Relaxed structures from a DFT study of Rh(C2H5)F adsorbed on Al/Rh-terminated RhAl(110)

They can include metastable forms and reference structures, such as a clean host or a free molecule. Learned potentials proposed many of the starting structures, and made any amorphous part.

A slab (Al32C2FH5Rh33), relaxed in rev-vdW-DF2 with the first 32 atoms held:
73
Lattice="10.3569 0 0 -3.4523 9.7646 0 0 0 25" pbc="T T F"
Rh 0.863 1.221 6
Al 3.452 1.221 6
Rh 6.042 1.221 6
Al 8.631 1.221 6
Al 0 3.662 6
Rh 2.589 3.662 6
Al 5.178 3.662 6
Rh 7.768 3.662 6
Rh -0.863 6.103 6
Al 1.726 6.103 6
Rh 4.315 6.103 6
Al 6.905 6.103 6
Al -1.726 8.544 6
Rh 0.863 8.544 6
Al 3.452 8.544 6
Rh 6.042 8.544 6
Al 0 0 8.114
Rh 2.589 0 8.114
Al 5.178 0 8.114
Rh 7.768 0 8.114
Rh -0.863 2.441 8.114
Al 1.726 2.441 8.114
Rh 4.315 2.441 8.114
Al 6.905 2.441 8.114
Al -1.726 4.882 8.114
Rh 0.863 4.882 8.114
Al 3.452 4.882 8.114
Rh 6.042 4.882 8.114
Rh -2.589 7.324 8.114
Al 0 7.324 8.114
Rh 2.589 7.324 8.114
Al 5.179 7.324 8.114
Rh 0.864 1.214 10.195
Rh 6.039 1.223 10.18
Rh 2.593 3.659 10.197
Al 5.191 3.665 10.232
Rh 7.785 3.65 10.195
Rh -0.862 6.1 10.179
Al 1.72 6.11 10.236
Rh 4.314 6.103 10.172
Al 6.905 6.093 10.227
Al 3.441 8.54 10.229
Rh 0.844 8.555 10.195
Rh 6.041 8.552 10.219
Al 3.444 1.218 10.255
Al 8.643 1.226 10.263
Al 0.003 3.66 10.253
Al -1.729 8.548 10.261
Rh 7.694 0 12.224
Rh 4.368 2.454 12.238
Rh 0.862 4.925 12.245
Rh 6.048 4.878 12.241
Rh 2.579 7.326 12.242
Rh 7.768 7.265 12.227
Rh -0.832 2.454 12.285
Rh -0.853 9.761 12.289
Al 1.77 2.525 12.384
Al 6.944 2.461 12.43
Al 3.466 4.921 12.392
Al -0.007 7.337 12.437
Al 5.149 7.278 12.393
Al 1.7 9.754 12.425
Al 8.637 4.857 12.452
Al 6.849 9.677 12.51
Rh 1.006 1.372 14.292
F 6.421 9.518 14.256
H 3.449 2.733 14.46
C 2.526 2.491 15.026
H 2.12 3.421 15.455
H 1.967 0.467 15.742
H 3.672 0.835 15.87
C 2.695 1.328 15.973
H 2.486 1.574 17.023

A slab (Al32C2FH5Rh33), relaxed in rev-vdW-DF2 with the first 32 atoms held:
73
Lattice="10.3569 0 0 -3.4523 9.7646 0 0 0 25" pbc="T T F"
Rh 0.863 1.221 6
Al 3.452 1.221 6
Rh 6.042 1.221 6
Al 8.631 1.221 6
Al 0 3.662 6
Rh 2.589 3.662 6
Al 5.178 3.662 6
Rh 7.768 3.662 6
Rh -0.863 6.103 6
Al 1.726 6.103 6
Rh 4.315 6.103 6
Al 6.905 6.103 6
Al -1.726 8.544 6
Rh 0.863 8.544 6
Al 3.452 8.544 6
Rh 6.042 8.544 6
Al 0 0 8.114
Rh 2.589 0 8.114
Al 5.178 0 8.114
Rh 7.768 0 8.114
Rh -0.863 2.441 8.114
Al 1.726 2.441 8.114
Rh 4.315 2.441 8.114
Al 6.905 2.441 8.114
Al -1.726 4.882 8.114
Rh 0.863 4.882 8.114
Al 3.452 4.882 8.114
Rh 6.042 4.882 8.114
Rh -2.589 7.324 8.114
Al 0 7.324 8.114
Rh 2.589 7.324 8.114
Al 5.179 7.324 8.114
Rh 0.86 1.224 10.197
Al 3.461 1.218 10.236
Rh 6.058 1.207 10.195
Al 5.179 3.65 10.229
Al -0.001 3.675 10.232
Rh 2.59 3.661 10.172
Rh 7.771 3.66 10.181
Rh -0.88 6.116 10.195
Al 1.716 6.1 10.228
Rh 4.323 6.105 10.219
Rh 0.86 8.544 10.179
Rh 6.035 8.543 10.195
Al 8.631 1.212 10.255
Al 6.905 6.116 10.264
Al -1.729 8.546 10.253
Al 3.457 8.543 10.261
Rh 2.63 0.013 12.244
Rh 4.322 2.432 12.242
Rh -0.868 2.495 12.239
Rh 6.065 4.814 12.224
Rh 0.857 4.887 12.241
Rh 2.534 7.304 12.228
Rh 7.761 0.009 12.289
Rh -2.588 7.357 12.286
Al 0.065 0.069 12.383
Al 6.903 2.413 12.426
Al 1.759 2.468 12.391
Al 3.42 4.84 12.394
Al -1.721 4.926 12.43
Al 1.741 9.763 12.436
Al 5.115 7.241 12.513
Al -0.026 7.322 12.451
F 5.101 6.797 14.261
Rh 6.134 8.736 14.293
H -0.292 1.728 14.452
C -0.215 0.777 15.021
H 0.798 0.706 15.447
H 4.964 9.351 15.749
H 8.204 1.319 15.868
C 8.99 0.559 15.973
H 9.295 0.449 17.022

A slab (Al32C2FH5Rh33), relaxed in rev-vdW-DF2 with the first 32 atoms held:
73
Lattice="10.3569 0 0 -3.4523 9.7646 0 0 0 25" pbc="T T F"
Rh 0.863 1.221 6
Al 3.452 1.221 6
Rh 6.042 1.221 6
Al 8.631 1.221 6
Al 0 3.662 6
Rh 2.589 3.662 6
Al 5.178 3.662 6
Rh 7.768 3.662 6
Rh -0.863 6.103 6
Al 1.726 6.103 6
Rh 4.315 6.103 6
Al 6.905 6.103 6
Al -1.726 8.544 6
Rh 0.863 8.544 6
Al 3.452 8.544 6
Rh 6.042 8.544 6
Al 0 0 8.114
Rh 2.589 0 8.114
Al 5.178 0 8.114
Rh 7.768 0 8.114
Rh -0.863 2.441 8.114
Al 1.726 2.441 8.114
Rh 4.315 2.441 8.114
Al 6.905 2.441 8.114
Al -1.726 4.882 8.114
Rh 0.863 4.882 8.114
Al 3.452 4.882 8.114
Rh 6.042 4.882 8.114
Rh -2.589 7.324 8.114
Al 0 7.324 8.114
Rh 2.589 7.324 8.114
Al 5.179 7.324 8.114
Rh 0.857 1.218 10.197
Al 3.448 1.224 10.243
Rh 6.035 1.234 10.159
Al 8.636 1.22 10.233
Al 0.007 3.661 10.238
Rh 2.579 3.67 10.182
Al 5.171 3.652 10.229
Rh 7.775 3.662 10.174
Rh -0.848 6.094 10.178
Rh 4.312 6.107 10.203
Al 6.908 6.1 10.238
Al -1.736 8.547 10.242
Rh 0.867 8.536 10.194
Al 3.447 8.549 10.249
Rh 6.039 8.548 10.231
Al 1.74 6.12 10.271
Rh 2.569 0.004 12.241
Rh 7.673 0.052 12.241
Rh 9.492 2.438 12.229
Rh 4.293 2.453 12.247
Rh 6.049 4.817 12.229
Rh -2.54 7.287 12.227
Rh 0.87 4.893 12.257
Rh 2.619 7.417 12.331
Al 1.717 2.434 12.422
Al 6.88 2.414 12.443
Al 3.446 4.883 12.412
Al 8.633 4.86 12.401
Al 5.237 7.206 12.418
Al 0.031 7.336 12.408
Al 5.137 0.052 12.466
Al 6.858 9.743 12.729
Rh 4.53 8.39 14.332
F 6.586 9.466 14.449
H 2.269 6.821 14.862
C 2.951 7.558 15.3
H 2.381 8.41 15.703
H 5.055 7.336 15.957
H 4.066 5.889 16.161
C 3.998 6.982 16.225
H 3.882 7.305 17.269

A slab (Al32C2FH5Rh33), relaxed in rev-vdW-DF2 with the first 32 atoms held:
73
Lattice="10.3569 0 0 -3.4523 9.7646 0 0 0 25" pbc="T T F"
Rh 0.863 1.221 6
Al 3.452 1.221 6
Rh 6.042 1.221 6
Al 8.631 1.221 6
Al 0 3.662 6
Rh 2.589 3.662 6
Al 5.178 3.662 6
Rh 7.768 3.662 6
Rh -0.863 6.103 6
Al 1.726 6.103 6
Rh 4.315 6.103 6
Al 6.905 6.103 6
Al -1.726 8.544 6
Rh 0.863 8.544 6
Al 3.452 8.544 6
Rh 6.042 8.544 6
Al 0 0 8.114
Rh 2.589 0 8.114
Al 5.178 0 8.114
Rh 7.768 0 8.114
Rh -0.863 2.441 8.114
Al 1.726 2.441 8.114
Rh 4.315 2.441 8.114
Al 6.905 2.441 8.114
Al -1.726 4.882 8.114
Rh 0.863 4.882 8.114
Al 3.452 4.882 8.114
Rh 6.042 4.882 8.114
Rh -2.589 7.324 8.114
Al 0 7.324 8.114
Rh 2.589 7.324 8.114
Al 5.179 7.324 8.114
Rh 0.864 1.228 10.197
Al 3.446 1.23 10.242
Rh 6.055 1.21 10.178
Al 8.633 1.215 10.238
Al 0.002 3.657 10.233
Rh 2.585 3.663 10.231
Al 5.183 3.66 10.238
Rh 7.769 3.655 10.174
Rh -0.878 6.105 10.159
Al 1.72 6.107 10.249
Rh 4.31 6.104 10.203
Al 6.911 6.113 10.229
Al -1.731 8.547 10.243
Rh 0.872 8.543 10.194
Rh 6.03 8.551 10.182
Al 3.441 8.525 10.271
Rh 2.579 0.018 12.241
Rh -0.861 2.445 12.229
Rh 4.365 2.408 12.227
Rh 6.105 4.897 12.229
Rh 0.783 4.955 12.24
Rh 7.749 7.34 12.247
Rh 2.511 7.264 12.331
Rh 4.307 9.754 12.257
Al 0.004 0.012 12.422
Al 6.926 2.446 12.401
Al -1.709 4.914 12.442
Al 3.582 4.867 12.42
Al 5.175 7.33 12.413
Al 1.724 9.731 12.409
Al -0.063 7.346 12.466
Al 1.731 2.492 12.729
Rh 2.227 5.141 14.333
F 1.9 2.842 14.449
H 2.959 7.79 14.871
C 2.481 6.905 15.306
H 1.485 7.165 15.696
H 3.379 4.992 15.968
C 3.357 6.105 16.241
H 4.412 6.403 16.195
H 2.998 6.102 17.28

A slab (Al32C2FH5Rh33), relaxed in rev-vdW-DF2 with the first 32 atoms held:
73
Lattice="10.3569 0 0 -3.4523 9.7646 0 0 0 25" pbc="T T F"
Rh 0.863 1.221 6
Al 3.452 1.221 6
Rh 6.042 1.221 6
Al 8.631 1.221 6
Al 0 3.662 6
Rh 2.589 3.662 6
Al 5.178 3.662 6
Rh 7.768 3.662 6
Rh -0.863 6.103 6
Al 1.726 6.103 6
Rh 4.315 6.103 6
Al 6.905 6.103 6
Al -1.726 8.544 6
Rh 0.863 8.544 6
Al 3.452 8.544 6
Rh 6.042 8.544 6
Al 0 0 8.114
Rh 2.589 0 8.114
Al 5.178 0 8.114
Rh 7.768 0 8.114
Rh -0.863 2.441 8.114
Al 1.726 2.441 8.114
Rh 4.315 2.441 8.114
Al 6.905 2.441 8.114
Al -1.726 4.882 8.114
Rh 0.863 4.882 8.114
Al 3.452 4.882 8.114
Rh 6.042 4.882 8.114
Rh -2.589 7.324 8.114
Al 0 7.324 8.114
Rh 2.589 7.324 8.114
Al 5.179 7.324 8.114
Rh 0.861 1.217 10.198
Rh 6.037 1.224 10.183
Rh 2.592 3.658 10.199
Al 5.188 3.663 10.235
Rh 7.784 3.652 10.195
Rh -0.862 6.101 10.179
Al 1.722 6.113 10.232
Rh 4.316 6.103 10.17
Al 6.906 6.095 10.227
Al 3.44 8.541 10.229
Rh 0.846 8.553 10.191
Rh 6.042 8.552 10.219
Al 3.444 1.214 10.257
Al 8.642 1.225 10.263
Al 0.003 3.66 10.253
Al -1.726 8.549 10.26
Rh 7.69 0.004 12.223
Rh 4.363 2.45 12.244
Rh 0.865 4.932 12.239
Rh 6.046 4.88 12.24
Rh 2.581 7.324 12.241
Rh 7.767 7.27 12.228
Rh -0.856 2.468 12.283
Rh -0.853 9.758 12.289
Al 1.76 2.524 12.389
Al 6.929 2.46 12.426
Al -1.72 4.871 12.44
Al 3.468 4.922 12.383
Al -0.004 7.348 12.447
Al 5.149 7.283 12.393
Al 1.693 9.744 12.435
Al 6.857 9.679 12.499
F 6.39 9.564 14.239
Rh 1.073 1.316 14.266
H 3.515 2.733 14.422
C 2.603 2.413 14.982
H 1.863 4.457 15.14
H 2.943 1.562 15.621
C 2.022 3.572 15.778
H 1.051 3.326 16.239
H 2.703 3.857 16.6
